Relaxed structures from a DFT study of Mn substituting for Al at the metastable form of the coincidence interface of RuAl(110) with O-terminated α-quartz SiO2(0001)

They can include metastable forms and reference structures, such as a clean host or a free molecule. Learned potentials proposed many of the starting structures, and made any amorphous part.

A periodic cell (Al65MnO72Ru66Si30, net moment 0.8 μB), relaxed in r2SCAN with the first 38 atoms held:
234
Lattice="0 8.4365 0 -14.9137 0 0 -0.3775 -0.368 24.6038" pbc="T T T"
Si -12.149 1.539 21.187
Si -7.109 1.477 21.15
Si -4.589 5.694 21.161
Si -9.642 5.775 21.164
Si -2.191 1.655 21.312
Si -14.53 5.957 21.252
O -5.841 2.028 22.003
O -3.254 6.054 22.018
O -13.243 0.809 22.143
O -10.845 1.827 22.109
O -10.687 4.999 22.146
O -5.65 5.104 22.238
O -13.221 6.101 22.187
O -8.434 6.204 22.179
O -8.008 0.705 22.294
O -0.905 1.721 22.322
O -3.345 1.263 22.426
O -0.666 5.483 22.448
Al -5.066 1.272 23.49
Al -14.29 1.354 23.508
Al -2.251 5.518 23.451
Ru -9.938 3.483 23.61
Ru -6.444 3.463 23.625
Al -11.145 5.762 23.739
Ru -9.379 7.643 23.668
Ru -12.75 7.711 23.694
Ru -3.587 7.673 23.72
Al -10.987 1.09 23.755
Al -8.199 1.656 23.828
Ru -0.695 3.489 23.822
Al -8.128 5.328 23.751
Al -14.022 5.457 23.793
Ru -6.732 7.784 23.785
Al -2.129 1.328 23.922
Ru -3.637 3.45 23.909
Al -5.231 5.747 23.873
Ru -0.716 7.587 23.914
Ru -12.616 3.34 23.998
Ru -6.237 1.716 1.111
Ru -12.245 1.82 1.06
Ru -3.236 5.909 1.117
Ru -9.242 5.959 1.143
Ru -9.256 1.727 1.189
Ru -0.245 1.702 1.208
Ru -3.334 1.761 1.192
Al -7.759 3.844 1.17
Ru -12.215 5.907 1.171
Ru -6.296 5.967 1.185
Ru -0.34 6.009 1.152
Al -10.739 8.051 1.159
Al -4.75 8.055 1.205
Al -1.736 3.818 1.305
Al -13.831 3.889 1.345
Al -10.621 3.868 1.325
Al -4.843 3.868 1.26
Al -13.652 8.061 1.265
Al -7.776 8.067 1.264
Al -1.853 8.105 1.287
Al -13.684 1.732 3.332
Al -10.762 1.745 3.309
Al -7.726 1.715 3.296
Al -4.803 1.747 3.317
Al -1.79 1.726 3.31
Ru -12.225 3.849 3.345
Ru -3.28 3.837 3.326
Ru -6.294 3.857 3.314
Al -10.718 5.944 3.307
Al -4.741 5.945 3.269
Al -13.729 5.956 3.319
Al -7.789 5.976 3.299
Al -1.788 5.958 3.316
Ru -12.209 8.054 3.305
Ru -9.268 8.075 3.308
Ru -6.247 8.056 3.318
Ru -3.295 8.066 3.321
Ru -0.285 8.062 3.331
Ru -9.21 3.829 3.353
Ru -0.305 3.837 3.394
Ru -6.252 1.748 5.448
Ru -3.286 1.737 5.424
Ru -0.285 1.725 5.433
Ru -9.248 1.751 5.432
Al -4.759 3.848 5.397
Ru -9.249 5.935 5.436
Ru -12.223 5.953 5.439
Ru -6.255 5.953 5.378
Ru -3.262 5.956 5.413
Ru -0.304 5.951 5.445
Al -13.714 8.049 5.443
Al -10.742 8.06 5.413
Al -7.766 8.068 5.403
Al -4.742 8.068 5.42
Al -1.79 8.066 5.42
Ru -12.231 1.715 5.461
Al -13.685 3.84 5.478
Al -10.765 3.836 5.451
Al -7.738 3.844 5.465
Al -1.804 3.839 5.471
Al -4.754 5.974 7.429
Al -10.755 1.733 7.548
Al -7.736 1.726 7.52
Al -1.801 1.747 7.482
Ru -3.326 3.844 7.545
Al -13.735 5.935 7.519
Al -10.737 5.936 7.532
Al -7.699 5.972 7.468
Ru -9.292 8.052 7.512
Ru -6.207 8.083 7.48
Al -13.736 1.724 7.57
Al -4.733 1.731 7.599
Ru -12.209 3.835 7.642
Ru -9.216 3.839 7.597
Ru -6.228 3.838 7.573
Ru -0.287 3.831 7.553
Al -1.791 5.943 7.587
Ru -12.252 8.043 7.586
Ru -0.307 8.048 7.575
Ru -3.232 8.067 7.552
Al -7.744 8.059 9.35
Al -1.825 3.962 9.49
Ru -7.695 3.939 9.629
Ru -6.117 6.012 9.642
Mn -13.752 8.046 9.626
Al -4.698 8.163 9.607
Ru -9.264 1.686 9.671
Al -13.782 3.768 9.673
Al -10.557 3.808 9.739
Al -4.788 3.784 9.726
Ru -12.265 5.891 9.742
Ru -9.168 5.974 9.695
Ru -3.424 5.963 9.682
Al -10.858 8.038 9.675
Al -1.771 7.957 9.693
Ru -12.266 1.702 9.803
Ru -6.274 1.722 9.784
Ru -0.427 1.733 9.751
Ru -3.127 1.766 9.814
Ru -0.224 5.907 9.81
Ru -6.814 8.242 11.533
Ru -10.702 5.866 11.592
Ru -9.14 8.009 11.571
Al -7.84 2.432 11.681
Ru -12.122 3.678 11.669
Al -1.895 5.719 11.7
Al -13.944 1.249 11.835
Al -4.632 1.621 11.813
Ru -10.736 1.763 11.79
Al -1.365 2.686 11.822
Al -7.209 5.69 11.872
Al -13.512 6.363 12.064
O -2.197 4.09 12.689
O -7.395 4.155 12.748
O -4.963 0.151 12.786
O -14.409 8.117 12.78
O -13.525 4.719 12.936
O -10.306 0.247 13.085
O -8.959 2.38 13.119
O -14.84 2.456 13.064
O -4.48 2.81 13.069
O -12.047 6.74 13.113
O -1.754 6.756 13.079
O -6.688 6.728 13.261
Si -3.402 3.707 13.799
Si -0.763 7.754 13.814
Si -14.011 3.578 13.977
Si -8.349 3.606 13.97
Si -11.231 7.763 14.047
Si -5.83 7.906 13.983
O -1.616 0.583 14.382
O -4.101 5.003 14.438
O -9.435 4.665 14.514
O -6.833 0.561 14.641
O -12.263 0.285 14.831
O -12.828 2.834 14.824
O -2.635 2.916 14.982
O -14.93 4.384 15.03
O -14.964 7.054 15.09
O -10.238 7.059 15.117
O -7.435 3.095 15.197
O -4.902 7.352 15.178
Si -2.039 1.565 15.606
Si -12.245 1.613 15.739
Si -9.587 5.726 15.741
Si -4.421 5.917 15.728
Si -7.023 1.653 15.808
Si -14.593 5.717 15.892
O -10.74 1.885 16.277
O -13.03 5.793 16.289
O -8.126 5.97 16.381
O -0.717 1.931 16.451
O -3.129 0.947 16.629
O -5.635 1.844 16.601
O -3.056 6.125 16.559
O -5.577 5.284 16.678
O -8.214 1.163 16.777
O -10.572 5.165 16.9
O -13.174 1.323 17.027
O -0.538 5.605 17.242
Si -9.667 1.43 17.421
Si -6.995 5.49 17.443
Si -4.454 1.237 17.511
Si -12.031 5.482 17.524
Si -14.653 1.478 17.642
Si -2.066 5.658 17.732
O -10.088 0.041 18.135
O -4.904 -0.158 18.176
O -7.426 4.108 18.175
O -2.475 4.189 18.239
O -15.185 0.088 18.269
O -12.56 4.184 18.324
O -9.573 2.615 18.515
O -11.991 6.736 18.543
O -6.881 6.637 18.578
O -4.179 2.287 18.713
O -14.613 2.592 18.812
O -2.109 6.718 18.952
Si -8.503 3.564 19.268
Si -5.927 7.718 19.294
Si -11.038 7.826 19.271
Si -3.416 3.536 19.366
Si -13.567 3.639 19.462
Si -1.128 7.882 19.475
O -6.793 0.482 19.92
O -11.911 0.582 19.909
O -4.426 4.644 19.939
O -9.248 4.826 19.925
O -14.425 4.846 20.102
O -2.068 0.55 20.168
O -7.82 2.751 20.471
O -10.22 7.122 20.469
O -5.106 7.069 20.508
O -12.734 2.944 20.645
O -2.5 3.065 20.621
O -15.023 7.332 20.596

A periodic cell (Al65MnO72Ru66Si30, net moment 0.3 μB), relaxed in r2SCAN with the first 38 atoms held:
234
Lattice="0 8.4365 0 -14.9137 0 0 -0.3775 -0.368 24.6038" pbc="T T T"
Si -12.149 1.539 21.187
Si -7.109 1.477 21.15
Si -4.589 5.694 21.161
Si -9.642 5.775 21.164
Si -2.191 1.655 21.312
Si -14.53 5.957 21.252
O -5.841 2.028 22.003
O -3.254 6.054 22.018
O -13.243 0.809 22.143
O -10.845 1.827 22.109
O -10.687 4.999 22.146
O -5.65 5.104 22.238
O -13.221 6.101 22.187
O -8.434 6.204 22.179
O -8.008 0.705 22.294
O -0.905 1.721 22.322
O -3.345 1.263 22.426
O -0.666 5.483 22.448
Al -5.066 1.272 23.49
Al -14.29 1.354 23.508
Al -2.251 5.518 23.451
Ru -9.938 3.483 23.61
Ru -6.444 3.463 23.625
Al -11.145 5.762 23.739
Ru -9.379 7.643 23.668
Ru -12.75 7.711 23.694
Ru -3.587 7.673 23.72
Al -10.987 1.09 23.755
Al -8.199 1.656 23.828
Ru -0.695 3.489 23.822
Al -8.128 5.328 23.751
Al -14.022 5.457 23.793
Ru -6.732 7.784 23.785
Al -2.129 1.328 23.922
Ru -3.637 3.45 23.909
Al -5.231 5.747 23.873
Ru -0.716 7.587 23.914
Ru -12.616 3.34 23.998
Ru -6.237 1.714 1.111
Ru -12.247 1.821 1.06
Ru -3.237 5.906 1.116
Ru -9.243 5.957 1.143
Ru -9.257 1.726 1.189
Ru -0.246 1.702 1.209
Ru -3.337 1.761 1.19
Al -7.76 3.843 1.171
Ru -12.217 5.906 1.172
Ru -6.297 5.966 1.185
Ru -0.341 6.007 1.153
Al -10.741 8.05 1.16
Al -4.75 8.053 1.206
Al -1.736 3.817 1.306
Al -13.833 3.889 1.345
Al -10.621 3.867 1.324
Al -4.847 3.867 1.26
Al -13.654 8.06 1.264
Al -7.779 8.066 1.263
Al -1.854 8.104 1.286
Al -13.687 1.73 3.331
Al -10.764 1.743 3.309
Al -7.73 1.713 3.297
Al -4.805 1.744 3.318
Al -1.794 1.727 3.31
Ru -12.228 3.848 3.342
Ru -3.286 3.835 3.324
Ru -6.296 3.854 3.315
Al -10.72 5.943 3.305
Al -4.744 5.945 3.269
Al -13.733 5.957 3.317
Al -7.791 5.973 3.298
Al -1.793 5.956 3.315
Ru -12.213 8.054 3.308
Ru -9.271 8.072 3.308
Ru -6.25 8.054 3.315
Ru -3.294 8.066 3.321
Ru -0.29 8.063 3.335
Ru -9.213 3.827 3.352
Ru -0.307 3.836 3.391
Ru -9.254 1.747 5.434
Ru -6.257 1.745 5.448
Ru -3.29 1.731 5.426
Ru -0.289 1.737 5.432
Al -4.76 3.844 5.402
Ru -12.226 5.94 5.432
Ru -9.253 5.93 5.436
Ru -6.259 5.947 5.377
Ru -0.309 5.939 5.44
Ru -3.266 5.956 5.412
Al -13.719 8.049 5.444
Al -10.751 8.056 5.417
Al -7.768 8.064 5.398
Al -4.749 8.064 5.413
Al -1.787 8.064 5.432
Ru -12.235 1.725 5.459
Al -13.686 3.839 5.48
Al -10.765 3.832 5.451
Al -7.745 3.838 5.466
Al -1.82 3.837 5.461
Al -4.759 5.964 7.428
Al -10.762 1.727 7.549
Al -7.743 1.723 7.523
Al -1.803 1.741 7.484
Al -13.746 5.945 7.51
Al -10.741 5.935 7.527
Al -7.703 5.963 7.466
Ru -9.283 8.045 7.506
Ru -6.212 8.078 7.475
Ru -3.256 8.064 7.545
Al -13.741 1.716 7.573
Al -4.74 1.734 7.598
Ru -9.232 3.832 7.603
Ru -6.235 3.831 7.573
Ru -3.317 3.842 7.55
Ru -0.283 3.833 7.55
Al -1.799 5.947 7.587
Ru -12.238 8.035 7.558
Ru -0.33 8.047 7.564
Ru -12.243 3.837 7.681
Al -7.742 8.048 9.346
Al -1.793 3.959 9.495
Ru -7.709 3.942 9.632
Ru -6.12 5.999 9.641
Al -10.838 8.038 9.646
Al -13.743 8.056 9.552
Al -4.705 8.156 9.603
Ru -9.272 1.677 9.672
Al -4.799 3.774 9.717
Ru -12.278 5.89 9.725
Ru -3.43 5.946 9.688
Ru -9.176 5.972 9.697
Al -1.824 7.953 9.678
Ru -12.257 1.684 9.781
Ru -6.284 1.714 9.784
Ru -0.427 1.712 9.763
Ru -3.13 1.765 9.799
Mn -13.82 3.768 9.759
Al -10.582 3.799 9.751
Ru -0.218 5.942 9.81
Ru -6.83 8.244 11.531
Ru -10.719 5.893 11.58
Ru -9.142 8.007 11.573
Al -7.85 2.44 11.677
Ru -12.136 3.639 11.665
Al -1.876 5.728 11.697
Al -13.882 1.284 11.847
Al -4.633 1.62 11.804
Ru -10.743 1.733 11.812
Al -1.304 2.71 11.831
Al -7.113 5.663 11.89
Al -13.509 6.347 12.067
O -2.175 4.096 12.685
O -4.96 0.154 12.78
O -7.373 4.143 12.765
O -14.389 8.133 12.763
O -13.505 4.719 12.945
O -10.285 0.234 13.108
O -8.977 2.399 13.108
O -14.821 2.46 13.089
O -4.456 2.813 13.052
O -12.046 6.75 13.111
O -1.729 6.765 13.074
O -6.673 6.724 13.274
Si -3.384 3.71 13.791
Si -0.739 7.769 13.801
Si -13.99 3.584 13.993
Si -8.352 3.607 13.972
Si -5.818 7.912 13.983
Si -11.233 7.763 14.059
O -1.602 0.588 14.375
O -4.091 5.004 14.427
O -9.432 4.676 14.511
O -6.826 0.56 14.643
O -12.264 0.294 14.832
O -12.813 2.848 14.853
O -2.621 2.921 14.977
O -14.917 4.396 15.034
O -14.939 7.068 15.078
O -10.253 7.055 15.138
O -7.453 3.085 15.206
O -4.885 7.357 15.174
Si -2.026 1.568 15.6
Si -9.588 5.724 15.748
Si -4.414 5.916 15.719
Si -12.234 1.615 15.751
Si -7.019 1.648 15.813
Si -14.582 5.733 15.89
O -10.724 1.875 16.282
O -13.019 5.802 16.292
O -0.703 1.931 16.446
O -8.126 5.971 16.384
O -3.118 0.952 16.623
O -5.626 1.848 16.595
O -3.052 6.119 16.555
O -5.576 5.285 16.664
O -8.199 1.15 16.791
O -10.567 5.152 16.906
O -13.162 1.32 17.039
O -0.532 5.626 17.238
Si -9.654 1.424 17.428
Si -6.989 5.492 17.44
Si -4.444 1.242 17.505
Si -12.025 5.48 17.527
Si -14.646 1.478 17.643
Si -2.059 5.663 17.73
O -10.079 0.038 18.145
O -4.895 -0.15 18.177
O -7.417 4.112 18.178
O -2.459 4.194 18.243
O -15.182 0.089 18.27
O -12.561 4.183 18.323
O -9.563 2.615 18.515
O -11.983 6.733 18.547
O -6.869 6.641 18.571
O -4.169 2.295 18.705
O -14.613 2.592 18.813
O -2.11 6.723 18.949
Si -8.497 3.568 19.268
Si -5.919 7.722 19.292
Si -11.035 7.826 19.276
Si -3.407 3.542 19.365
Si -13.568 3.64 19.462
Si -1.127 7.884 19.475
O -6.79 0.484 19.919
O -11.911 0.582 19.909
O -4.421 4.646 19.937
O -9.245 4.829 19.923
O -14.425 4.847 20.102
O -2.067 0.552 20.166
O -7.818 2.754 20.473
O -10.22 7.124 20.476
O -5.104 7.071 20.508
O -12.734 2.944 20.646
O -2.498 3.067 20.623
O -15.024 7.332 20.597

A periodic cell (Al65MnO72Ru66Si30, net moment 3.9 μB), relaxed in r2SCAN with the first 38 atoms held:
234
Lattice="0 8.4365 0 -14.9137 0 0 -0.3775 -0.368 24.6038" pbc="T T T"
Si -12.149 1.539 21.187
Si -7.109 1.477 21.15
Si -4.589 5.694 21.161
Si -9.642 5.775 21.164
Si -2.191 1.655 21.312
Si -14.53 5.957 21.252
O -5.841 2.028 22.003
O -3.254 6.054 22.018
O -13.243 0.809 22.143
O -10.845 1.827 22.109
O -10.687 4.999 22.146
O -5.65 5.104 22.238
O -13.221 6.101 22.187
O -8.434 6.204 22.179
O -8.008 0.705 22.294
O -0.905 1.721 22.322
O -3.345 1.263 22.426
O -0.666 5.483 22.448
Al -5.066 1.272 23.49
Al -14.29 1.354 23.508
Al -2.251 5.518 23.451
Ru -9.938 3.483 23.61
Ru -6.444 3.463 23.625
Al -11.145 5.762 23.739
Ru -9.379 7.643 23.668
Ru -12.75 7.711 23.694
Ru -3.587 7.673 23.72
Al -10.987 1.09 23.755
Al -8.199 1.656 23.828
Ru -0.695 3.489 23.822
Al -8.128 5.328 23.751
Al -14.022 5.457 23.793
Ru -6.732 7.784 23.785
Al -2.129 1.328 23.922
Ru -3.637 3.45 23.909
Al -5.231 5.747 23.873
Ru -0.716 7.587 23.914
Ru -12.616 3.34 23.998
Ru -6.236 1.717 1.112
Ru -12.246 1.821 1.06
Ru -3.237 5.909 1.116
Ru -9.242 5.959 1.143
Ru -9.256 1.728 1.189
Ru -0.246 1.704 1.209
Ru -3.335 1.761 1.193
Al -7.759 3.844 1.169
Ru -12.215 5.907 1.17
Ru -6.296 5.967 1.185
Ru -0.34 6.008 1.151
Al -10.739 8.051 1.158
Al -4.75 8.055 1.208
Al -1.739 3.818 1.305
Al -13.833 3.888 1.344
Al -10.62 3.868 1.324
Al -4.843 3.868 1.261
Al -13.653 8.062 1.265
Al -7.776 8.068 1.263
Al -1.854 8.106 1.287
Al -13.688 1.732 3.335
Al -10.762 1.745 3.307
Al -7.728 1.715 3.297
Al -4.803 1.745 3.321
Al -1.791 1.726 3.314
Ru -12.225 3.849 3.34
Ru -3.281 3.835 3.328
Ru -6.297 3.856 3.313
Al -10.717 5.945 3.303
Al -4.742 5.947 3.269
Al -13.729 5.958 3.311
Al -7.791 5.977 3.299
Al -1.794 5.959 3.309
Ru -12.209 8.057 3.304
Ru -9.27 8.075 3.308
Ru -6.25 8.057 3.317
Ru -3.292 8.068 3.324
Ru -0.288 8.063 3.334
Ru -9.21 3.829 3.354
Ru -0.308 3.838 3.392
Ru -6.256 1.748 5.45
Ru -3.287 1.744 5.436
Ru -0.291 1.74 5.441
Ru -9.252 1.752 5.435
Al -4.766 3.847 5.393
Ru -12.222 5.949 5.423
Ru -9.252 5.933 5.438
Ru -3.26 5.948 5.415
Ru -0.312 5.936 5.428
Ru -6.258 5.952 5.375
Al -13.718 8.053 5.439
Al -10.746 8.059 5.417
Al -7.768 8.068 5.4
Al -4.746 8.068 5.414
Al -1.788 8.068 5.428
Ru -12.228 1.724 5.455
Al -13.682 3.839 5.472
Al -10.768 3.837 5.455
Al -7.74 3.843 5.47
Al -1.807 3.835 5.478
Al -4.764 5.975 7.417
Al -7.74 1.73 7.525
Al -1.8 1.74 7.512
Al -13.741 5.949 7.475
Al -10.744 5.935 7.537
Al -7.697 5.967 7.468
Ru -9.284 8.048 7.512
Ru -6.214 8.083 7.477
Ru -3.253 8.065 7.547
Al -13.731 1.72 7.556
Al -10.765 1.735 7.553
Al -4.738 1.732 7.596
Ru -12.229 3.846 7.648
Ru -9.222 3.839 7.603
Ru -6.215 3.836 7.578
Ru -0.298 3.837 7.577
Ru -3.311 3.85 7.58
Al -1.787 5.948 7.587
Ru -12.233 8.038 7.556
Ru -0.323 8.048 7.551
Al -7.742 8.061 9.349
Al -13.73 8.08 9.541
Ru -7.696 3.944 9.627
Mn -1.811 3.94 9.566
Ru -6.113 6.007 9.646
Ru -3.42 5.972 9.648
Al -4.723 8.163 9.604
Ru -9.274 1.685 9.672
Al -13.819 3.745 9.713
Al -10.581 3.812 9.739
Al -4.773 3.79 9.748
Ru -12.344 5.893 9.74
Ru -9.161 5.976 9.699
Al -10.853 8.031 9.651
Al -1.804 7.982 9.671
Ru -12.259 1.703 9.8
Ru -6.28 1.73 9.79
Ru -0.386 1.688 9.751
Ru -3.158 1.758 9.796
Ru -0.205 5.955 9.786
Ru -6.836 8.255 11.534
Ru -10.724 5.878 11.556
Ru -9.152 8.01 11.574
Al -7.855 2.449 11.68
Ru -12.125 3.688 11.684
Al -1.901 5.699 11.676
Al -13.918 1.268 11.849
Al -4.628 1.616 11.815
Ru -10.76 1.75 11.8
Al -1.37 2.665 11.795
Al -7.187 5.686 11.88
Al -13.493 6.37 12.106
O -2.188 4.079 12.683
O -4.967 0.149 12.785
O -7.396 4.155 12.755
O -14.386 8.099 12.77
O -13.549 4.726 12.945
O -1.731 6.743 13.048
O -10.302 0.244 13.096
O -14.836 2.444 13.072
O -8.975 2.392 13.116
O -4.48 2.812 13.064
O -12.027 6.729 13.135
O -6.691 6.73 13.264
Si -3.393 3.7 13.794
Si -0.752 7.74 13.799
Si -14.017 3.571 13.984
Si -8.355 3.608 13.974
Si -5.829 7.906 13.983
Si -11.22 7.763 14.064
O -1.612 0.562 14.373
O -4.087 4.996 14.439
O -9.435 4.67 14.523
O -6.833 0.557 14.647
O -12.26 0.285 14.837
O -12.824 2.837 14.83
O -2.628 2.899 14.971
O -14.932 4.369 15.046
O -14.956 7.038 15.075
O -10.226 7.068 15.138
O -7.441 3.09 15.199
O -4.897 7.346 15.173
Si -2.032 1.548 15.596
Si -12.239 1.616 15.742
Si -4.414 5.912 15.725
Si -7.019 1.651 15.811
Si -9.58 5.728 15.753
Si -14.589 5.71 15.894
O -10.731 1.884 16.276
O -13.025 5.788 16.289
O -0.707 1.913 16.437
O -8.118 5.968 16.387
O -3.122 0.939 16.625
O -5.627 1.845 16.595
O -3.05 6.126 16.557
O -5.569 5.28 16.678
O -8.205 1.162 16.787
O -10.567 5.166 16.909
O -13.165 1.326 17.033
O -0.533 5.615 17.246
Si -9.661 1.429 17.423
Si -6.985 5.486 17.447
Si -4.447 1.236 17.506
Si -12.028 5.482 17.526
Si -14.648 1.476 17.639
Si -2.062 5.662 17.733
O -10.085 0.042 18.138
O -4.901 -0.155 18.175
O -7.418 4.105 18.179
O -2.47 4.193 18.24
O -15.179 0.089 18.272
O -12.557 4.185 18.328
O -9.571 2.617 18.515
O -11.991 6.74 18.542
O -6.872 6.634 18.58
O -4.171 2.289 18.706
O -14.616 2.598 18.802
O -2.109 6.722 18.952
Si -8.5 3.565 19.268
Si -5.922 7.719 19.294
Si -11.037 7.827 19.271
Si -3.412 3.538 19.364
Si -13.57 3.64 19.46
Si -1.125 7.884 19.476
O -6.791 0.483 19.92
O -11.91 0.583 19.909
O -4.425 4.644 19.938
O -9.245 4.828 19.924
O -14.426 4.846 20.102
O -2.067 0.552 20.167
O -7.822 2.751 20.473
O -10.221 7.121 20.47
O -5.102 7.072 20.509
O -12.74 2.941 20.645
O -2.5 3.066 20.621
O -15.023 7.333 20.598

A periodic cell (Al65MnO72Ru66Si30, net moment 4.1 μB), relaxed in r2SCAN with the first 38 atoms held:
234
Lattice="0 8.4365 0 -14.9137 0 0 -0.3775 -0.368 24.6038" pbc="T T T"
Si -12.149 1.539 21.187
Si -7.109 1.477 21.15
Si -4.589 5.694 21.161
Si -9.642 5.775 21.164
Si -2.191 1.655 21.312
Si -14.53 5.957 21.252
O -5.841 2.028 22.003
O -3.254 6.054 22.018
O -13.243 0.809 22.143
O -10.845 1.827 22.109
O -10.687 4.999 22.146
O -5.65 5.104 22.238
O -13.221 6.101 22.187
O -8.434 6.204 22.179
O -8.008 0.705 22.294
O -0.905 1.721 22.322
O -3.345 1.263 22.426
O -0.666 5.483 22.448
Al -5.066 1.272 23.49
Al -14.29 1.354 23.508
Al -2.251 5.518 23.451
Ru -9.938 3.483 23.61
Ru -6.444 3.463 23.625
Al -11.145 5.762 23.739
Ru -9.379 7.643 23.668
Ru -12.75 7.711 23.694
Ru -3.587 7.673 23.72
Al -10.987 1.09 23.755
Al -8.199 1.656 23.828
Ru -0.695 3.489 23.822
Al -8.128 5.328 23.751
Al -14.022 5.457 23.793
Ru -6.732 7.784 23.785
Al -2.129 1.328 23.922
Ru -3.637 3.45 23.909
Al -5.231 5.747 23.873
Ru -0.716 7.587 23.914
Ru -12.616 3.34 23.998
Ru -6.237 1.716 1.112
Ru -12.245 1.821 1.059
Ru -3.238 5.908 1.117
Ru -9.241 5.958 1.144
Ru -9.255 1.727 1.19
Ru -0.246 1.703 1.209
Ru -3.336 1.762 1.191
Al -7.758 3.843 1.173
Ru -12.214 5.906 1.171
Ru -6.297 5.966 1.187
Ru -0.34 6.007 1.153
Al -10.739 8.05 1.157
Al -4.75 8.054 1.204
Al -1.736 3.818 1.305
Al -13.832 3.888 1.343
Al -10.619 3.868 1.324
Al -4.845 3.868 1.263
Al -13.654 8.06 1.26
Al -7.777 8.067 1.263
Al -1.852 8.104 1.283
Al -13.684 1.731 3.331
Al -10.761 1.744 3.311
Al -7.727 1.716 3.304
Al -4.804 1.745 3.32
Al -1.791 1.725 3.31
Ru -12.226 3.849 3.34
Ru -3.279 3.835 3.327
Ru -6.292 3.855 3.319
Al -10.716 5.943 3.305
Al -4.743 5.945 3.273
Al -13.73 5.957 3.313
Al -7.789 5.973 3.306
Al -1.792 5.958 3.312
Ru -12.211 8.055 3.299
Ru -9.269 8.074 3.307
Ru -6.248 8.055 3.314
Ru -3.292 8.065 3.316
Ru -0.286 8.062 3.329
Ru -9.212 3.827 3.356
Ru -0.307 3.836 3.391
Ru -9.251 1.739 5.446
Ru -3.286 1.733 5.425
Ru -0.287 1.731 5.428
Al -10.761 3.833 5.45
Al -4.76 3.843 5.4
Ru -12.224 5.945 5.425
Ru -9.253 5.94 5.444
Ru -0.308 5.943 5.431
Ru -6.254 5.954 5.389
Ru -3.261 5.952 5.414
Al -13.713 8.05 5.44
Al -10.759 8.057 5.408
Al -7.765 8.064 5.391
Al -4.738 8.062 5.404
Al -1.788 8.065 5.426
Ru -12.23 1.722 5.454
Ru -6.252 1.737 5.459
Al -13.686 3.837 5.476
Al -7.742 3.84 5.465
Al -1.806 3.834 5.473
Al -4.751 5.968 7.431
Al -7.737 1.736 7.53
Al -1.798 1.741 7.488
Ru -3.318 3.84 7.55
Al -13.738 5.943 7.493
Al -10.749 5.938 7.533
Al -7.702 5.96 7.47
Ru -9.268 8.05 7.52
Ru -0.324 8.046 7.548
Ru -6.229 8.083 7.497
Ru -3.257 8.065 7.546
Al -13.734 1.718 7.563
Al -10.766 1.732 7.551
Al -4.731 1.734 7.597
Ru -12.212 3.836 7.638
Ru -9.225 3.843 7.607
Ru -6.228 3.84 7.578
Ru -0.28 3.832 7.551
Al -1.792 5.945 7.593
Ru -12.228 8.039 7.565
Mn -7.742 8.035 9.374
Al -1.797 3.963 9.494
Al -13.752 8.071 9.544
Ru -7.696 3.936 9.633
Ru -6.128 6.016 9.628
Al -4.688 8.164 9.617
Ru -9.269 1.688 9.669
Al -13.782 3.75 9.684
Al -10.591 3.816 9.734
Al -4.776 3.779 9.72
Ru -12.305 5.898 9.741
Ru -9.164 5.991 9.694
Ru -3.432 5.955 9.689
Al -10.845 8.037 9.667
Al -1.792 7.953 9.669
Ru -12.259 1.696 9.81
Ru -6.281 1.719 9.771
Ru -0.423 1.719 9.77
Ru -3.131 1.765 9.815
Ru -0.197 5.93 9.821
Ru -6.78 8.246 11.503
Ru -10.715 5.858 11.579
Ru -9.131 8.002 11.573
Al -7.845 2.417 11.678
Ru -12.108 3.678 11.694
Al -1.893 5.721 11.695
Al -13.923 1.267 11.845
Al -4.629 1.628 11.809
Ru -10.736 1.751 11.793
Al -1.359 2.676 11.831
Al -7.264 5.706 11.861
Al -13.507 6.354 12.09
O -2.191 4.087 12.688
O -7.407 4.165 12.739
O -4.99 0.16 12.787
O -14.397 8.117 12.774
O -13.527 4.718 12.954
O -10.305 0.238 13.089
O -8.953 2.373 13.121
O -14.835 2.453 13.081
O -4.477 2.81 13.07
O -12.04 6.734 13.119
O -1.742 6.754 13.076
O -6.721 6.745 13.251
Si -3.396 3.706 13.798
Si -0.752 7.755 13.808
Si -14.011 3.575 13.994
Si -8.348 3.607 13.965
Si -5.848 7.902 13.988
Si -11.227 7.759 14.054
O -1.611 0.58 14.378
O -4.095 5.001 14.438
O -9.438 4.659 14.519
O -6.844 0.56 14.648
O -12.261 0.282 14.834
O -12.828 2.834 14.841
O -2.629 2.913 14.979
O -14.932 4.382 15.044
O -14.952 7.054 15.084
O -10.236 7.055 15.126
O -7.428 3.1 15.19
O -4.912 7.343 15.171
Si -2.034 1.561 15.603
Si -12.242 1.608 15.746
Si -9.586 5.721 15.745
Si -4.422 5.912 15.727
Si -7.021 1.66 15.81
Si -14.591 5.721 15.896
O -10.736 1.881 16.281
O -13.027 5.794 16.292
O -0.712 1.925 16.448
O -8.124 5.967 16.381
O -3.125 0.943 16.625
O -5.628 1.846 16.595
O -3.058 6.129 16.558
O -5.575 5.278 16.679
O -8.208 1.176 16.786
O -10.57 5.16 16.904
O -13.17 1.314 17.034
O -0.539 5.62 17.245
Si -9.664 1.431 17.427
Si -6.993 5.487 17.444
Si -4.45 1.237 17.507
Si -12.028 5.481 17.527
Si -14.651 1.475 17.643
Si -2.068 5.663 17.733
O -10.081 0.04 18.14
O -4.905 -0.156 18.173
O -7.425 4.105 18.176
O -2.474 4.193 18.237
O -15.187 0.087 18.271
O -12.56 4.183 18.326
O -9.577 2.617 18.52
O -11.987 6.737 18.544
O -6.878 6.636 18.576
O -4.174 2.289 18.708
O -14.614 2.592 18.81
O -2.115 6.72 18.954
Si -8.503 3.565 19.269
Si -5.926 7.718 19.293
Si -11.035 7.827 19.273
Si -3.413 3.538 19.364
Si -13.568 3.639 19.462
Si -1.13 7.881 19.477
O -6.793 0.482 19.92
O -11.91 0.583 19.909
O -4.425 4.643 19.939
O -9.246 4.829 19.924
O -14.426 4.846 20.102
O -2.07 0.55 20.168
O -7.821 2.751 20.472
O -10.22 7.123 20.472
O -5.104 7.069 20.506
O -12.736 2.943 20.646
O -2.498 3.065 20.619
O -15.024 7.332 20.597
